Relaxed point defects in SnInCuS4 (Imma)

Each is one defect in a periodic cell, named by the atoms that it adds and removes. Nearby atoms may have rearranged, and its site needn't be the most stable one. Unless it was free, the lattice is the bulk crystal's, which may come from another functional.

One S vacancy (Cu8In8S31Sn8, charge +2), loosely relaxed in r2SCAN+rVV10:
55
Lattice="-7.393 7.4337 0 7.393 7.4337 0 -7.393 0 -10.466" pbc="T T T"
S -9.169 1.857 -10.454
S -12.93 9.294 -10.461
S -9.213 9.297 -10.449
Cu -11.088 9.293 -9.045
Cu -3.001 9.297 -8.615
S -7.346 7.438 -7.999
S -7.351 11.153 -7.991
S -7.362 3.761 -7.926
In -5.521 5.572 -7.877
S 0.027 7.393 -7.924
In -5.524 13.007 -7.873
S -3.655 3.772 -7.81
In -9.197 5.569 -7.773
In -1.808 5.591 -7.773
S -11.055 7.373 -7.808
S -3.662 7.387 -7.74
S -3.656 11.197 -7.738
Cu -7.392 9.288 -6.669
Cu -0.069 9.292 -6.678
S -5.509 1.85 -5.36
S -1.883 1.855 -5.272
Sn -3.681 3.726 -5.264
Sn -11.065 7.414 -5.259
S -5.512 9.292 -5.264
S -5.515 5.561 -5.236
S -1.87 5.575 -5.17
Sn -3.718 7.422 -5.207
S -1.891 9.283 -5.231
Sn -3.704 11.159 -5.206
S -5.509 13.02 -5.235
S -1.854 13.012 -5.164
Cu -7.354 5.554 -3.786
Cu 0.016 5.591 -3.805
In 1.798 9.286 -2.861
In -1.853 1.855 -2.662
S -3.755 3.632 -2.685
S -3.713 7.455 -2.668
S 3.642 7.513 -2.681
In -5.559 9.288 -2.65
S -3.718 11.133 -2.668
S -0.012 3.674 -2.551
In -1.905 9.296 -2.633
S -7.404 7.463 -2.546
S -0.002 7.49 -2.525
S 0.007 11.08 -2.51
Cu -3.79 5.535 -1.456
Cu 3.609 5.605 -1.45
Sn 0.03 3.681 -0.007
S -1.916 5.479 -0.012
S 1.765 5.621 -0.037
S 5.478 5.67 -0.009
Sn -0.24 7.255 -0.037
Sn -7.358 7.468 -0.004
Sn -0.244 11.328 -0.025
S 1.764 12.948 -0.032

One S vacancy (Cu8In8S31Sn8, charge -2), loosely relaxed in r2SCAN+rVV10:
55
Lattice="-7.393 7.4337 0 7.393 7.4337 0 -7.393 0 -10.466" pbc="T T T"
S -5.491 5.456 -10.455
Sn -7.264 10.911 -10.45
Sn -7.181 7.707 -10.42
S -9.416 9.29 -10.445
Cu -11.235 9.276 -9.074
Cu -3.096 9.289 -8.708
S -7.434 3.756 -7.927
In -1.851 5.504 -7.898
In -5.593 5.567 -7.874
In -9.233 5.656 -7.905
S -0.027 7.381 -7.918
In -5.585 12.988 -7.881
S -3.741 3.737 -7.772
S -11.129 7.404 -7.785
S -3.681 7.376 -7.797
S -7.407 11.17 -7.766
S -3.661 11.207 -7.791
S -7.387 7.392 -7.731
Cu -0.081 9.292 -6.671
Cu -7.414 9.315 -6.466
S -5.526 1.857 -5.365
S -1.936 1.858 -5.215
Sn -3.713 3.734 -5.226
S -5.499 5.583 -5.238
S -1.911 5.567 -5.23
Sn -3.687 7.441 -5.241
Sn 3.67 7.41 -5.235
S -5.487 9.303 -5.238
S -1.893 9.287 -5.232
Sn -3.667 11.16 -5.226
S -5.514 12.992 -5.242
S -1.89 13.034 -5.225
Cu -0.014 5.543 -3.921
Cu -7.381 5.553 -3.932
In 1.677 9.287 -2.846
S -3.733 7.441 -2.704
S -0.053 7.466 -2.697
S -3.713 11.135 -2.684
S -0.049 11.12 -2.688
In -1.908 1.844 -2.615
S -3.783 3.646 -2.632
S -0.039 3.675 -2.592
S -7.43 7.46 -2.596
S 3.597 7.492 -2.632
In -5.564 9.292 -2.629
In -1.892 9.273 -2.534
Cu -3.627 5.594 -1.356
Cu 3.772 5.567 -1.355
S -1.789 1.858 -0.01
S 1.753 1.868 -0.007
Sn 0.009 3.789 -0.034
S -5.494 5.672 0
S -1.699 5.691 -0.046
Sn -7.361 7.381 -0.031
S -1.713 12.92 -0.047

One Sn vacancy (Cu8In8S32Sn7, charge -4), relaxed in r2SCAN+rVV10:
55
Lattice="-7.393 7.4337 0 7.393 7.4337 0 -7.393 0 -10.466" pbc="T T T"
S -5.508 1.887 -10.407
Sn -7.393 3.498 -10.413
S -1.88 9.32 -10.41
Cu -11.029 9.403 -9.102
Cu -3.753 9.407 -9.101
In -1.781 5.748 -8.013
In -5.611 13.18 -8.014
In -9.26 5.552 -7.872
In -5.524 5.555 -7.87
S -7.393 7.383 -7.901
S 0.003 7.468 -7.925
S -7.394 11.232 -7.94
S -7.39 3.745 -7.843
S -3.628 3.808 -7.773
S -11.042 7.459 -7.794
S -3.742 7.46 -7.794
S -3.764 11.243 -7.77
Cu -7.392 9.318 -6.676
Cu 0.004 9.216 -6.541
S -5.474 1.869 -5.242
Sn -3.602 3.715 -5.24
S -5.476 5.555 -5.233
S -1.858 5.597 -5.243
Sn -11.086 7.43 -5.241
Sn -3.693 7.429 -5.241
S -9.255 9.267 -5.23
S -5.529 9.264 -5.233
S -1.914 9.306 -5.245
Sn -3.786 11.148 -5.239
S -5.527 13.031 -5.248
S -1.912 12.99 -5.235
Cu -7.393 5.635 -3.931
Cu 0.004 5.547 -3.8
S -3.625 3.622 -2.704
S -3.646 7.401 -2.686
S 3.651 7.408 -2.687
S -3.764 11.06 -2.703
S -7.39 7.394 -2.558
S 0.001 7.479 -2.574
In -1.865 9.31 -2.608
In 1.868 9.309 -2.604
S 0.003 11.116 -2.63
In -1.776 1.683 -2.465
S 0.005 3.632 -2.538
In -5.609 9.115 -2.466
Cu -3.638 5.461 -1.375
Cu 3.64 5.466 -1.372
S -5.515 5.542 -0.068
Sn 0.004 11.359 -0.065
S -1.877 12.976 -0.072
S -1.76 5.552 -0.005
S 1.761 5.552 -0.002
Sn 0.003 7.432 -0.006
S -1.76 9.307 -0.011
S 1.768 9.312 -0.008

One In vacancy (Cu8In7S32Sn8, charge -3), relaxed in r2SCAN+rVV10:
55
Lattice="-7.393 7.4337 0 7.393 7.4337 0 -7.393 0 -10.466" pbc="T T T"
S -5.581 1.862 -10.447
S -1.811 9.292 -10.387
Cu -11.049 9.291 -9.078
Cu -3.809 9.292 -8.991
S -7.366 7.419 -7.955
S -7.367 11.166 -7.957
S -7.408 3.779 -7.918
In -1.848 5.49 -7.858
In -5.543 5.574 -7.853
S -0.014 7.375 -7.921
In -5.544 13.008 -7.851
In -9.24 5.658 -7.848
S -3.678 7.372 -7.782
S -3.681 11.207 -7.781
S -3.721 3.726 -7.745
S -11.116 7.418 -7.743
Cu 0.115 9.289 -6.711
Cu -7.431 9.29 -6.625
S -5.503 9.289 -5.259
S -1.888 9.288 -5.32
S -1.934 1.853 -5.218
S -1.914 5.542 -5.234
S -5.552 5.622 -5.217
Sn -3.685 7.413 -5.227
S 1.818 9.288 -5.209
Sn -3.686 11.172 -5.227
S -5.556 12.966 -5.217
S -1.916 13.048 -5.229
Sn -3.825 3.67 -5.109
Sn 3.564 7.479 -5.106
Cu -0.145 5.547 -3.746
Cu -7.53 5.598 -3.745
S -3.665 7.514 -2.693
In -1.663 9.291 -2.694
S -3.663 11.069 -2.695
S -3.752 3.696 -2.635
S 0.059 7.45 -2.6
S 3.625 7.469 -2.634
In -5.545 9.289 -2.619
S 0.074 11.117 -2.602
In -2.031 1.858 -2.546
S -0.03 3.635 -2.541
S -7.428 7.506 -2.542
Cu -3.557 5.598 -1.482
Cu 3.839 5.551 -1.502
Sn 0.128 7.483 -0.126
Sn 0.135 11.097 -0.13
Sn -0.011 3.732 -0.007
S 1.852 5.527 -0.025
S -5.538 5.617 -0.02
S -1.777 5.606 -0.008
S -1.765 9.297 -0.024
S 1.881 9.291 -0.032
S -1.775 12.968 -0.017
Sn -0.009 14.85 -0.009

One interstitial S atom (Cu8In8S33Sn8, charge -2), loosely relaxed in r2SCAN+rVV10:
57
Lattice="-7.393 7.4337 0 7.393 7.4337 0 -7.393 0 -10.466" pbc="T T T"
S -5.646 1.95 -10.461
S -9.151 9.375 -10.461
Cu -3.7 9.277 -9.073
Cu -11.065 9.295 -9.032
S -7.406 3.775 -7.856
In -5.565 5.563 -7.866
In -1.835 5.56 -7.867
S -7.4 7.43 -7.909
S -0.002 7.428 -7.902
S -3.702 3.742 -7.795
In -9.239 5.593 -7.83
S -3.7 7.39 -7.829
S -7.386 11.211 -7.848
S -3.703 11.198 -7.806
In -5.56 13.025 -7.824
S -11.09 7.429 -7.63
Cu -7.414 9.331 -6.594
Cu 0.02 9.327 -6.6
S -5.516 5.566 -5.264
S -1.875 5.563 -5.258
Sn -3.697 7.454 -5.326
S -5.529 9.315 -5.283
S -1.872 9.311 -5.287
S -5.527 1.885 -5.223
S -1.873 1.882 -5.223
Sn -3.697 3.723 -5.243
S 1.864 5.568 -5.19
Sn 3.692 7.432 -5.155
Sn -3.698 11.159 -5.243
S -1.869 13.005 -5.195
Cu -7.371 5.548 -3.895
Cu -0.03 5.545 -3.878
S -3.699 7.444 -2.847
S -3.697 3.706 -2.688
In -5.56 9.282 -2.651
In -1.847 9.286 -2.655
S -3.703 11.117 -2.682
In -1.832 1.885 -2.616
S 0.01 3.673 -2.614
S -7.398 7.444 -2.579
S -0.008 7.446 -2.573
S 3.691 7.493 -2.65
In 1.823 9.323 -2.616
S -0.02 11.103 -2.642
Cu -3.64 5.563 -1.416
Cu 3.69 5.602 -1.411
Sn 0.004 3.714 -0.001
S -1.73 5.494 -0.021
S 1.857 5.609 -0.015
S 5.521 5.634 -0.014
S -3.767 7.435 -0.007
Sn 0.057 7.443 -0.008
Sn 7.333 7.448 -0.007
S 1.871 9.249 -0.008
S 5.529 9.271 -0.005
Sn -0.002 11.163 -0.015
S 1.754 12.951 -0.02

One interstitial Sn atom (Cu8In8S32Sn9, charge +4), loosely relaxed in r2SCAN+rVV10:
57
Lattice="-7.393 7.4337 0 7.393 7.4337 0 -7.393 0 -10.466" pbc="T T T"
Sn -7.408 3.71 -10.436
Sn -7.409 7.42 -10.432
Sn 0.019 7.46 -10.374
Sn -7.372 11.1 -10.371
Cu -11.073 9.318 -9.093
Cu -3.688 9.256 -9.09
In -9.272 5.564 -7.992
S -7.411 3.762 -7.903
S -7.415 7.37 -7.897
S -0.005 7.394 -7.873
S -7.402 11.167 -7.872
In -5.545 13 -7.854
S -3.678 3.765 -7.8
In -5.548 5.567 -7.845
S -11.081 7.397 -7.836
S -3.681 7.365 -7.799
S -3.695 11.17 -7.837
In -1.82 5.564 -7.71
Cu -7.409 9.252 -6.607
Cu -0.005 9.303 -6.616
Sn -3.682 3.712 -5.266
Sn -3.678 7.424 -5.266
Sn -11.111 7.463 -5.338
Sn -3.722 11.102 -5.333
S -1.884 1.831 -5.205
S -5.52 1.853 -5.227
S -5.442 5.57 -5.178
S -5.519 9.274 -5.225
S -1.885 9.298 -5.207
S -5.479 13 -5.23
S -1.902 13.001 -5.176
S -1.852 5.569 -5.144
Cu 0.095 5.56 -3.82
Cu -5.928 5.555 -2.957
S -3.75 3.673 -2.68
S 3.713 7.363 -2.714
S -3.757 7.461 -2.678
S -3.684 11.224 -2.712
In -1.844 1.972 -2.62
S 0.064 3.666 -2.557
S 0.058 7.456 -2.554
In -1.847 9.158 -2.621
In -5.541 9.283 -2.617
In 1.848 9.283 -2.617
Sn -1.845 13.002 -2.62
S -7.398 7.343 -2.527
S -0.02 11.202 -2.526
Cu 2.258 5.579 -2.25
Cu -3.784 5.569 -1.411
S -1.846 5.563 -0.09
S -1.798 12.994 -0.063
S -1.807 1.834 -0.031
S 1.819 1.856 -0.008
S 1.746 5.563 -0.048
S -1.813 9.301 -0.034
S 1.822 9.275 -0.009
S 1.778 12.997 -0.012

One interstitial Sn atom (Cu8In8S32Sn9, charge +2), loosely relaxed in r2SCAN+rVV10:
57
Lattice="-7.393 7.4337 0 7.393 7.4337 0 -7.393 0 -10.466" pbc="T T T"
S -5.565 9.327 -10.465
S -5.604 1.893 -10.447
S -9.194 9.319 -10.447
Cu -3.697 9.328 -9.08
Cu -11.04 9.426 -8.771
S -7.38 3.74 -7.919
S -7.424 7.418 -7.935
S 0.017 7.414 -7.943
S -7.415 11.176 -7.923
In -9.195 5.534 -7.769
In -5.585 5.62 -7.831
In -1.825 5.616 -7.83
S -3.701 7.422 -7.845
S -3.701 11.222 -7.798
In -5.599 12.969 -7.779
S -3.706 3.872 -7.74
S -11.092 7.392 -7.736
Cu -7.404 9.309 -6.631
Cu 0.012 9.302 -6.632
S -5.506 1.845 -5.272
S -1.895 1.843 -5.269
Sn -3.703 7.452 -5.344
S -5.515 9.3 -5.289
S -1.889 9.3 -5.298
Sn -3.699 3.73 -5.242
S -5.515 5.601 -5.218
S -1.886 5.607 -5.214
S 1.865 5.58 -5.19
Sn -3.707 11.161 -5.24
S -1.88 13.011 -5.187
Sn 3.691 7.418 -5.132
Cu -7.384 5.573 -3.841
Cu -0.023 5.574 -3.839
In -1.827 1.83 -2.654
S -3.699 3.58 -2.743
S -3.696 7.486 -2.744
In -5.6 9.337 -2.703
In -1.809 9.342 -2.71
In 1.816 9.264 -2.654
S -3.706 11.087 -2.685
S -0.022 3.698 -2.562
S 3.689 7.458 -2.635
S 0.013 11.133 -2.56
S -7.379 7.465 -2.546
S -0.029 7.468 -2.538
Cu -3.6 5.448 -1.678
Cu 3.698 5.548 -1.407
S -1.835 1.887 -0.004
Sn -0.005 3.724 -0.009
S -1.802 5.555 -0.035
S 1.83 5.56 -0.017
Sn -3.716 7.447 -0.006
Sn 0.111 7.439 -0.004
Sn 7.279 7.442 -0.014
Sn -0.005 11.159 -0.009
S -1.833 12.994 -0.019
S 1.795 12.987 -0.039

One interstitial In atom (Cu8In9S32Sn8, charge +3), relaxed in r2SCAN+rVV10:
57
Lattice="-7.393 7.4337 0 7.393 7.4337 0 -7.393 0 -10.466" pbc="T T T"
S -5.594 12.996 -10.462
Sn -7.428 3.7 -10.438
Sn -7.433 7.432 -10.439
Sn 0.037 7.459 -10.373
Sn -7.356 11.101 -10.375
Cu -11.079 9.314 -9.086
Cu -3.692 9.261 -9.086
In -9.265 5.561 -7.986
S -7.408 3.761 -7.898
S -7.416 7.373 -7.897
S -0.007 7.396 -7.869
S -7.404 11.173 -7.872
In -5.547 13.001 -7.851
S -3.678 3.761 -7.807
In -5.547 5.568 -7.847
S -11.076 7.392 -7.832
S -3.681 7.371 -7.805
S -3.694 11.17 -7.832
In -1.826 5.566 -7.723
Cu -7.404 9.255 -6.615
Cu -0.004 9.306 -6.617
Sn -3.733 0.03 -5.329
Sn -3.661 3.7 -5.266
Sn -3.661 7.429 -5.265
Sn -3.736 11.103 -5.327
S -1.877 1.824 -5.215
S -5.518 1.869 -5.235
S -5.419 5.566 -5.215
S -5.514 9.258 -5.238
S -1.882 9.302 -5.216
S -5.494 13 -5.241
S -1.946 13.003 -5.201
S -1.853 5.566 -5.142
Cu 0.092 5.559 -3.817
Cu -6.313 5.567 -3.207
S -3.749 3.681 -2.689
S 3.7 7.437 -2.728
S -3.747 7.457 -2.686
S -3.698 11.138 -2.731
In -1.85 1.987 -2.617
S 0.052 3.674 -2.551
In -1.844 9.144 -2.62
In -5.544 9.282 -2.62
In 1.847 9.277 -2.619
In -1.842 12.999 -2.621
S -7.389 7.425 -2.501
S 0.048 7.445 -2.549
S 0.002 11.131 -2.508
Cu 2.662 5.57 -1.989
Cu -3.794 5.568 -1.426
S -1.842 5.563 -0.1
S -1.815 1.828 -0.02
S 1.817 1.871 0.001
S 1.719 5.566 -0.011
S -1.821 9.308 -0.024
S 1.821 9.262 -0.002
S -1.752 12.995 -0.038

One interstitial In atom (Cu8In9S32Sn8, charge +1), relaxed in r2SCAN+rVV10:
57
Lattice="-7.393 7.4337 0 7.393 7.4337 0 -7.393 0 -10.466" pbc="T T T"
S -5.588 1.882 -10.456
S -9.207 9.312 -10.45
S -5.551 9.308 -10.464
Cu -3.698 9.299 -9.082
Cu -11.056 9.412 -8.812
S -7.381 3.746 -7.903
S -7.418 7.424 -7.931
S 0.017 7.421 -7.936
S -7.412 11.18 -7.908
In -9.198 5.538 -7.779
In -5.581 5.615 -7.833
In -1.823 5.612 -7.832
S -11.093 7.384 -7.758
S -3.698 7.417 -7.829
S -3.699 11.214 -7.8
In -5.594 12.971 -7.785
S -3.704 3.856 -7.748
Cu -7.41 9.326 -6.612
Cu 0.012 9.324 -6.611
S -1.892 1.85 -5.267
S -5.511 1.852 -5.272
Sn -3.702 7.458 -5.323
S -5.524 9.309 -5.287
S -1.881 9.309 -5.29
Sn -3.699 3.728 -5.242
S -5.514 5.594 -5.219
S -1.884 5.6 -5.216
S 1.862 5.572 -5.195
Sn 3.692 7.415 -5.157
Sn -3.703 11.163 -5.242
S -1.868 13.004 -5.19
Cu -7.377 5.546 -3.86
Cu -0.025 5.548 -3.867
In -1.826 1.836 -2.651
S -3.7 3.599 -2.734
S -3.698 7.491 -2.722
S 3.692 7.462 -2.653
In -5.593 9.337 -2.697
In -1.812 9.338 -2.699
In 1.819 9.267 -2.652
S -3.702 11.103 -2.683
S -0.016 3.692 -2.581
S -7.38 7.458 -2.555
S -0.024 7.458 -2.551
S 0.012 11.123 -2.573
Cu -3.646 5.464 -1.637
Cu 3.699 5.584 -1.395
S -1.85 1.868 -0.002
Sn -0.004 3.723 -0.011
S -1.816 5.567 -0.028
S 1.842 5.578 -0.016
In -3.713 7.446 -0.005
Sn 0.1 7.44 -0.009
Sn 7.289 7.445 -0.014
Sn -0.004 11.157 -0.008
S -1.843 13.009 -0.017
S 1.801 13.001 -0.024

S in place of one Cu atom (Cu7In8S33Sn8, charge +3), loosely relaxed in r2SCAN+rVV10:
56
Lattice="-7.393 7.4337 0 7.393 7.4337 0 -7.393 0 -10.466" pbc="T T T"
S -9.2 5.557 -10.457
S -5.594 5.56 -10.456
Sn -7.396 7.451 -10.454
Sn -7.391 11.165 -10.455
S -1.781 5.627 -10.416
S -9.205 9.311 -10.386
S -5.579 9.309 -10.382
S -5.613 13.058 -10.413
Cu -11.147 9.281 -9.104
Cu -3.632 9.279 -9.108
S -7.394 3.66 -8.07
In -9.335 5.661 -7.851
In -5.452 5.662 -7.853
S -7.392 7.348 -7.888
S -0.003 7.635 -7.911
S -7.392 11.256 -7.883
S -3.767 3.709 -7.774
In -1.95 5.478 -7.824
S -11.16 7.429 -7.769
S -3.627 7.428 -7.767
S -3.626 11.141 -7.771
In -5.444 12.912 -7.825
S -0.001 9.393 -6.945
Cu -7.39 9.306 -6.651
S -9.26 9.273 -5.28
S -5.526 9.278 -5.279
Sn -3.657 3.701 -5.189
S -5.506 5.532 -5.242
S -1.886 5.592 -5.23
Sn -3.746 7.404 -5.175
Sn -3.73 11.135 -5.184
S -5.496 13.024 -5.237
S -1.873 12.963 -5.235
Sn -3.642 14.834 -5.18
S -5.376 1.81 -5.111
S -2.02 9.246 -5.104
Cu -7.382 5.515 -3.862
Cu 0.009 5.644 -3.866
In -1.869 1.839 -2.668
S -0.002 3.676 -2.7
S -7.395 7.456 -2.662
In -5.53 9.272 -2.67
S -3.678 3.689 -2.641
S -3.707 7.428 -2.627
S 3.7 7.429 -2.632
S -3.724 11.131 -2.636
S -0.004 7.48 -2.516
In -1.882 9.29 -2.513
In 1.869 9.286 -2.516
S -0.002 11.107 -2.519
Cu -3.711 5.554 -1.336
Cu 3.715 5.566 -1.325
Sn 0 3.747 -0.25
Sn -7.388 7.456 -0.189
S -1.777 1.866 -0.043
S 1.786 1.87 -0.039

S in place of one Cu atom (Cu7In8S33Sn8, charge +1), loosely relaxed in r2SCAN+rVV10:
56
Lattice="-7.393 7.4337 0 7.393 7.4337 0 -7.393 0 -10.466" pbc="T T T"
S -9.179 5.504 -10.456
S -9.215 9.265 -10.443
S -5.579 9.266 -10.435
Cu -11.098 9.316 -9.061
Cu -3.684 9.319 -9.075
S 0.005 7.341 -8.013
S -7.32 3.758 -7.905
In -1.822 5.589 -7.897
In -5.466 5.657 -7.86
S -7.397 7.366 -7.925
S -7.401 11.152 -7.929
In -5.57 13 -7.902
S -3.683 3.773 -7.781
In -9.29 5.615 -7.846
S -11.104 7.405 -7.812
S -3.672 7.432 -7.786
S -3.691 11.196 -7.781
Cu -7.404 9.265 -6.659
S 0.111 9.975 -6.208
S -5.364 1.915 -5.27
Sn -11.015 7.365 -5.269
S -9.249 9.257 -5.263
S -5.583 9.262 -5.251
Sn -3.559 3.772 -5.221
S -5.492 5.547 -5.216
S -1.857 5.633 -5.23
S 1.86 5.609 -5.242
Sn -3.776 7.407 -5.219
S -2.084 9.284 -5.186
Sn -3.816 11.154 -5.217
S -1.888 12.958 -5.216
Cu -7.389 5.556 -3.824
Cu 0.005 5.597 -3.813
S -3.658 3.675 -2.681
S -3.688 7.425 -2.66
S 3.652 7.449 -2.718
S -3.756 11.114 -2.674
In -1.858 1.808 -2.622
S -0.004 3.652 -2.619
S -7.406 7.437 -2.565
S 0.001 7.487 -2.558
In -5.546 9.239 -2.616
In -1.891 9.299 -2.577
In 1.861 9.319 -2.557
S -0.011 11.087 -2.568
Cu -3.652 5.546 -1.379
Cu 3.647 5.579 -1.413
Sn 0.019 3.644 -0.132
S 1.812 12.949 -0.063
S -1.836 12.967 -0.069
S -1.808 1.835 -0.009
S 1.793 5.531 -0.007
Sn -0.005 7.413 -0.012
S -5.571 9.262 -0.006
Sn -0.015 11.118 -0.005
Sn -0.002 14.804 -0.02

S in place of one In atom (Cu8In7S33Sn8, charge +1), relaxed in r2SCAN+rVV10:
56
Lattice="-7.393 7.4337 0 7.393 7.4337 0 -7.393 0 -10.466" pbc="T T T"
Sn -7.387 0 -10.456
S -5.573 1.861 -10.461
Sn -7.386 3.711 -10.46
S -9.188 1.857 -10.438
Cu -11.065 9.297 -9.086
Cu -3.698 9.285 -9.075
S -7.395 3.764 -7.903
In -1.844 5.537 -7.854
In -9.241 5.606 -7.857
In -5.544 5.572 -7.853
S -7.377 7.423 -7.949
S -0.003 7.388 -7.905
S -7.377 11.156 -7.946
In -5.548 13.007 -7.859
S -3.712 3.723 -7.753
S -11.103 7.418 -7.765
S -3.688 7.378 -7.806
S -3.698 11.193 -7.805
Cu -7.424 9.283 -6.616
Cu 0.013 9.292 -6.628
Sn -3.705 7.439 -5.252
S -5.515 9.29 -5.252
S -1.901 9.284 -5.271
Sn -3.699 11.142 -5.251
S -1.929 1.854 -5.211
Sn -3.732 3.723 -5.196
S -5.514 5.592 -5.225
S -1.905 5.563 -5.196
Sn 3.66 7.43 -5.207
S -5.508 12.993 -5.231
S -1.904 13.03 -5.201
S 1.81 9.288 -5.133
Cu -7.39 5.556 -3.827
Cu 0.012 5.6 -3.831
S -3.677 7.466 -2.7
In -1.836 9.299 -2.655
S -3.682 11.126 -2.696
In -1.864 1.856 -2.587
S -3.787 3.633 -2.631
S 0.096 7.518 -2.612
S 3.59 7.522 -2.634
In -5.547 9.289 -2.625
S 1.844 9.283 -2.624
S 0.103 11.058 -2.612
S -0.015 3.688 -2.549
S -7.416 7.452 -2.546
Cu -3.7 5.556 -1.422
Cu 3.692 5.59 -1.423
S 1.886 9.284 -0.108
S -1.793 5.587 -0.048
S 1.822 5.552 -0.015
Sn 0.036 7.422 -0.035
S -1.768 9.291 -0.03
Sn 0.037 11.151 -0.039
S -1.793 12.985 -0.045
S 1.815 13.019 -0.019

Cu in place of one Sn atom (Cu9In8S32Sn7, charge -3), loosely relaxed in r2SCAN+rVV10:
56
Lattice="-7.393 7.4337 0 7.393 7.4337 0 -7.393 0 -10.466" pbc="T T T"
Cu -0.002 7.438 -10.458
S -9.175 9.299 -10.463
S -5.599 9.312 -10.461
S -5.568 1.861 -10.429
Sn -7.384 3.598 -10.443
S -1.773 9.241 -10.417
Cu -3.678 9.343 -9.11
Cu -11.079 9.354 -9.113
S 0.004 7.445 -8.013
In -5.585 13.106 -7.954
S -7.393 3.75 -7.867
In -9.244 5.572 -7.864
In -5.533 5.561 -7.863
In -1.795 5.665 -7.949
S -7.383 7.398 -7.906
S -7.383 11.196 -7.912
S -3.654 3.778 -7.774
S -11.061 7.437 -7.803
S -3.72 7.427 -7.801
S -3.724 11.213 -7.792
Cu -0.001 9.241 -6.611
Cu -7.392 9.315 -6.633
S -5.499 1.865 -5.252
S -5.521 13.024 -5.256
S -1.862 1.847 -5.216
Sn -3.64 3.713 -5.23
S -5.482 5.563 -5.223
S -1.862 5.591 -5.248
Sn -11.084 7.435 -5.235
Sn -3.695 7.439 -5.234
S -5.529 9.281 -5.222
S -1.899 9.305 -5.249
Sn -3.744 11.149 -5.238
S -1.885 12.999 -5.221
Cu -7.376 5.64 -3.864
Cu 0.005 5.55 -3.844
S -3.66 3.654 -2.683
S -3.664 7.435 -2.67
S 3.67 7.435 -2.668
S -3.728 11.094 -2.694
S 0.002 3.667 -2.563
S 0.006 7.468 -2.571
In -1.854 9.303 -2.61
In 1.861 9.304 -2.609
S 0.004 11.124 -2.606
In -1.802 1.76 -2.519
S -7.386 7.427 -2.454
In -5.582 9.2 -2.523
Cu -3.705 5.522 -1.358
Cu 3.698 5.518 -1.363
S -5.611 5.628 -0.053
S -1.787 5.557 -0.013
S 1.784 5.577 -0.008
Sn 0.002 7.437 -0.004
Sn -0.001 11.275 -0.03
S -1.818 13.012 -0.044

Cu in place of one Sn atom (Cu9In8S32Sn7, charge -1), relaxed in r2SCAN+rVV10:
56
Lattice="-7.393 7.4337 0 7.393 7.4337 0 -7.393 0 -10.466" pbc="T T T"
S -9.183 9.313 -10.461
S -5.594 9.315 -10.459
S -5.594 1.821 -10.424
Sn -7.389 3.622 -10.445
S -1.787 9.252 -10.421
Cu -11.096 9.335 -9.101
Cu -3.681 9.335 -9.096
S 0.004 7.455 -8.108
S -7.387 3.772 -7.883
In -9.241 5.575 -7.857
In -5.535 5.576 -7.857
In -1.831 5.641 -7.938
S -7.389 7.408 -7.912
S -7.386 11.214 -7.922
In -5.549 13.076 -7.944
S -3.666 3.769 -7.779
S -11.052 7.428 -7.785
S -3.719 7.424 -7.785
S -3.719 11.202 -7.778
Cu 0.009 9.242 -6.697
Cu -7.39 9.31 -6.645
S -5.501 1.859 -5.269
S -1.86 5.604 -5.263
S -1.884 9.291 -5.266
S -5.526 13.035 -5.265
S -1.857 1.833 -5.204
Sn -3.649 3.717 -5.237
S -5.498 5.578 -5.203
Sn -11.087 7.437 -5.238
Sn -3.693 7.436 -5.237
S -5.528 9.266 -5.211
Sn -3.737 11.149 -5.236
S -1.888 13.013 -5.2
Cu -7.391 5.627 -3.775
Cu 0.001 5.558 -3.831
S -3.666 3.664 -2.695
S -3.665 7.443 -2.686
S 3.673 7.445 -2.691
S -3.715 11.104 -2.691
S 0.001 7.456 -2.559
In -1.848 9.293 -2.614
In 1.853 9.293 -2.614
S 0.002 11.099 -2.587
In -1.832 1.795 -2.526
S 0.001 3.658 -2.545
In -5.555 9.23 -2.534
S -7.391 7.414 -2.363
Cu -3.704 5.531 -1.373
Cu 3.721 5.54 -1.374
S -5.602 5.615 -0.049
S -1.789 5.555 -0.016
S 1.796 5.558 -0.014
Cu -7.39 7.437 -0.003
Sn 0.004 7.437 -0.002
Sn 0.004 11.245 -0.025
S -1.786 13.049 -0.048

Cu in place of one In atom (Cu9In7S32Sn8, charge -2), loosely relaxed in r2SCAN+rVV10:
56
Lattice="-7.393 7.4337 0 7.393 7.4337 0 -7.393 0 -10.466" pbc="T T T"
S -5.598 1.865 -10.452
S -9.202 9.297 -10.462
S -9.201 1.86 -10.435
Cu -11.088 9.283 -9.074
Cu -3.758 9.277 -9.065
S -7.401 3.767 -7.925
In -1.847 5.539 -7.858
In -9.24 5.609 -7.852
In -5.544 5.574 -7.854
S -7.38 7.409 -7.941
S -0.006 7.393 -7.921
S -7.385 11.176 -7.944
In -5.545 13.005 -7.856
S -3.705 3.738 -7.766
S -11.099 7.404 -7.763
S -3.689 7.383 -7.788
S -3.687 11.185 -7.795
Cu 0.066 9.304 -6.661
Cu -7.392 9.297 -6.632
S -5.492 9.282 -5.254
S -1.882 9.29 -5.278
S -1.888 1.854 -5.248
Sn -3.764 3.684 -5.175
S -5.54 5.598 -5.221
S -1.881 5.554 -5.218
Sn -3.677 7.41 -5.227
Sn 3.629 7.463 -5.171
S 1.852 9.288 -5.211
Sn -3.683 11.167 -5.236
S -5.539 12.986 -5.223
S -1.89 13.035 -5.214
Cu -7.431 5.543 -3.775
Cu -0.033 5.602 -3.777
S -3.805 3.611 -2.666
S -3.669 7.479 -2.684
S 3.583 7.532 -2.66
S -3.668 11.102 -2.691
In -1.947 1.853 -2.6
S -0.026 3.661 -2.558
S -7.414 7.485 -2.552
S 0.106 7.527 -2.576
In -5.54 9.29 -2.622
In -1.751 9.292 -2.646
Cu 1.846 9.276 -2.613
S 0.114 11.044 -2.584
Cu -3.656 5.536 -1.468
Cu 3.73 5.606 -1.462
Sn 0.059 7.462 -0.064
Sn 0.066 11.121 -0.071
Sn -0.018 3.743 -0.014
S -5.55 5.597 -0.021
S -1.817 5.593 -0.024
S 1.842 5.556 -0.019
S 1.842 9.288 -0.042
S -1.807 12.978 -0.028
Sn -0.015 14.845 -0.009
